Relaxed surfaces of Mn2AlSc3O8 (P213)

Miller indices refer to the conventional cell with roughly a = 8.6 Å. A slab's termination, or an adsorbate's site, needn't be the most stable one. Unless it was free, the lattice is the bulk crystal's, which may come from another functional.

A (100) slab (8 Al, 16 Mn, 64 O and 24 Sc atoms), relaxed in r2SCAN+U:
112
Lattice="8.6762 0 0 0 8.6762 0 0 0 32.3355" pbc="T T F"
Mn 4.94 0.774 8.1
O 3.073 1.227 8.385
Mn 5.272 5.55 8.55
O 5.364 2.797 8.613
O 7.301 5.593 8.613
O 5.549 7.658 8.596
O 7.622 1.005 8.695
Sc 1.07 1.066 8.696
Sc 3.28 3.344 8.714
O 3.243 5.412 8.727
Sc 7.68 7.542 8.658
O 1.28 3.076 8.758
O 1.065 7.594 8.77
Al 6.618 2.127 9.705
Al 2.149 6.484 9.686
Sc 7.497 5.329 10.592
O 7.459 7.423 10.635
O 5.509 1.029 10.741
Mn 3.24 1.074 10.743
O 1.152 1.169 10.682
O 3.188 3.175 10.682
O 7.615 3.232 10.703
O 5.468 5.515 10.676
Sc 5.383 7.54 10.715
Sc 1.12 3.23 10.755
O 1.047 5.403 10.762
O 3.247 7.541 10.761
Mn 8.633 8.64 11.811
Mn 4.296 4.387 11.89
Sc 5.437 1.155 12.888
O 1.182 3.274 12.936
Mn 7.601 3.281 12.93
O 7.548 5.515 12.889
O 5.391 7.61 12.886
O 3.254 1.113 13.009
O 7.486 1.14 12.993
O 5.466 3.171 13.011
Sc 1.007 5.463 12.961
O 3.095 5.574 13.047
O 1.155 7.507 12.972
Sc 3.17 7.641 12.952
Al 2.194 2.213 14.03
Al 6.469 6.533 13.958
O 5.556 1.224 14.947
Sc 7.628 1.111 15.013
O 7.502 3.158 15.044
O 5.402 5.444 14.984
O 1.161 5.474 14.992
O 3.193 7.51 14.994
O 1.099 1.183 15.088
O 3.272 3.281 15.109
Sc 5.484 3.297 15.061
Sc 3.204 5.486 15.116
Mn 1.066 7.589 15.098
O 7.483 7.598 15.061
Mn 4.371 0.034 16.13
Mn 0.033 4.304 16.205
O 7.61 1.057 17.226
O 5.437 3.155 17.247
Mn 5.404 5.425 17.237
Sc 7.542 7.528 17.219
Sc 1.146 1.041 17.274
O 3.164 1.18 17.291
Sc 3.29 3.227 17.322
O 3.145 5.416 17.275
O 7.531 5.504 17.342
O 5.499 7.54 17.343
O 1.218 3.114 17.388
O 1.064 7.57 17.351
Al 6.532 2.125 18.305
Al 2.131 6.482 18.378
O 1.127 1.167 19.324
O 3.148 3.198 19.342
O 7.592 3.225 19.326
O 7.433 7.44 19.289
Mn 3.263 1.057 19.406
O 5.52 1.064 19.399
Sc 1.099 3.183 19.448
O 1.053 5.404 19.449
Sc 7.508 5.374 19.383
O 5.493 5.507 19.363
O 3.21 7.499 19.447
Sc 5.345 7.551 19.374
Mn 8.634 8.627 20.445
Mn 4.295 4.374 20.525
O 3.277 1.106 21.633
Sc 5.458 1.108 21.581
O 1.171 3.309 21.595
Mn 7.578 3.264 21.593
Sc 1.045 5.474 21.621
O 7.585 5.473 21.575
O 5.385 7.612 21.574
O 7.526 1.163 21.654
O 5.49 3.17 21.654
O 3.121 5.591 21.7
O 1.13 7.499 21.66
Sc 3.159 7.685 21.743
Al 2.28 2.211 22.63
Al 6.487 6.53 22.649
Sc 7.618 0.994 23.621
O 5.618 1.262 23.577
O 3.284 3.333 23.641
Sc 5.408 3.272 23.639
O 5.403 5.421 23.565
O 7.581 7.602 23.608
O 1.026 1.541 23.722
O 1.211 5.357 23.739
Sc 3.342 5.473 23.677
O 2.963 7.421 23.722
Mn 0.934 7.464 23.786
O 7.411 3.111 23.951
Mn 0.602 3.564 24.236

A (100) slab (8 Al, 16 Mn, 64 O and 24 Sc atoms), relaxed in r2SCAN+U:
112
Lattice="8.6762 0 0 0 8.6762 0 0 0 32.1692" pbc="T T F"
Mn 0.76 4.927 8.048
O 3.077 1.299 8.489
O 2.767 5.345 8.527
Mn 5.555 5.286 8.453
O 7.653 5.558 8.511
O 5.592 7.314 8.506
Sc 1.122 1.021 8.625
O 7.631 1.065 8.62
O 1.187 3.093 8.604
Sc 3.375 3.253 8.647
O 5.44 3.262 8.633
Sc 7.549 7.684 8.573
O 1.006 7.589 8.693
Al 6.539 2.164 9.551
Al 2.112 6.558 9.678
Sc 5.313 7.544 10.467
O 7.407 7.469 10.549
Mn 3.308 1.088 10.577
O 5.493 1.063 10.626
O 1.163 1.167 10.614
O 3.15 3.22 10.612
O 7.611 3.262 10.61
O 5.489 5.494 10.582
Sc 1.102 3.182 10.74
O 1.009 5.411 10.704
Sc 7.496 5.394 10.661
O 3.221 7.529 10.69
Mn 8.623 8.641 11.728
Mn 4.302 4.394 11.81
Sc 5.442 1.133 12.766
Mn 7.58 3.262 12.833
O 7.547 5.532 12.816
O 5.376 7.61 12.792
O 3.26 1.112 12.936
O 7.488 1.139 12.909
O 5.462 3.164 12.92
O 1.176 3.267 12.862
Sc 1.027 5.463 12.916
O 1.157 7.504 12.884
Sc 3.189 7.656 12.876
O 3.095 5.574 12.973
Al 6.445 6.554 13.872
Al 2.202 2.202 13.954
Sc 7.62 1.113 14.93
O 5.554 1.221 14.852
O 5.397 5.445 14.898
O 1.164 5.479 14.928
O 3.191 7.515 14.917
O 1.097 1.183 15.011
O 7.497 3.161 14.95
O 3.267 3.283 15.028
Sc 5.474 3.287 14.964
Sc 3.213 5.495 15.047
Mn 1.071 7.606 15.013
O 7.481 7.602 14.972
Mn 4.37 0.048 16.044
Mn 0.031 4.29 16.125
O 7.605 1.055 17.141
Sc 7.551 7.52 17.123
Sc 1.136 1.052 17.205
O 3.159 1.177 17.219
Sc 3.282 3.225 17.239
O 5.435 3.155 17.158
O 3.143 5.412 17.197
Mn 5.409 5.409 17.156
O 5.502 7.535 17.241
O 1.216 3.117 17.318
O 7.529 5.5 17.252
O 1.059 7.569 17.271
Al 6.54 2.136 18.215
Al 2.107 6.46 18.297
O 1.124 1.174 19.25
O 7.598 3.226 19.233
O 7.433 7.441 19.196
Mn 3.241 1.076 19.337
O 5.514 1.071 19.307
O 3.15 3.199 19.26
Sc 7.527 5.358 19.293
O 5.495 5.51 19.285
Sc 5.365 7.551 19.253
Sc 1.104 3.205 19.404
O 1.038 5.405 19.377
O 3.209 7.482 19.354
Mn 4.285 4.373 20.442
Mn 8.64 8.62 20.359
Sc 5.44 1.157 21.429
O 1.155 3.275 21.544
O 7.559 5.485 21.479
Sc 3.158 7.62 21.508
O 5.347 7.604 21.466
O 3.273 1.076 21.559
O 7.488 1.118 21.557
O 5.501 3.171 21.556
Mn 7.646 3.25 21.593
O 3.069 5.545 21.62
O 1.151 7.52 21.587
Sc 0.975 5.47 21.702
Al 6.45 6.456 22.491
Al 2.201 2.175 22.618
O 1.101 1.076 23.536
Sc 7.713 1.085 23.522
O 3.293 3.273 23.549
Sc 5.46 3.317 23.544
O 5.344 5.425 23.476
O 5.525 1.245 23.565
Sc 3.211 5.331 23.597
O 7.105 7.67 23.642
O 7.415 3.039 23.681
O 1.254 5.7 23.663
O 3.315 7.456 23.658
Mn 1.217 7.729 23.716
Mn 5.099 8.087 24.121
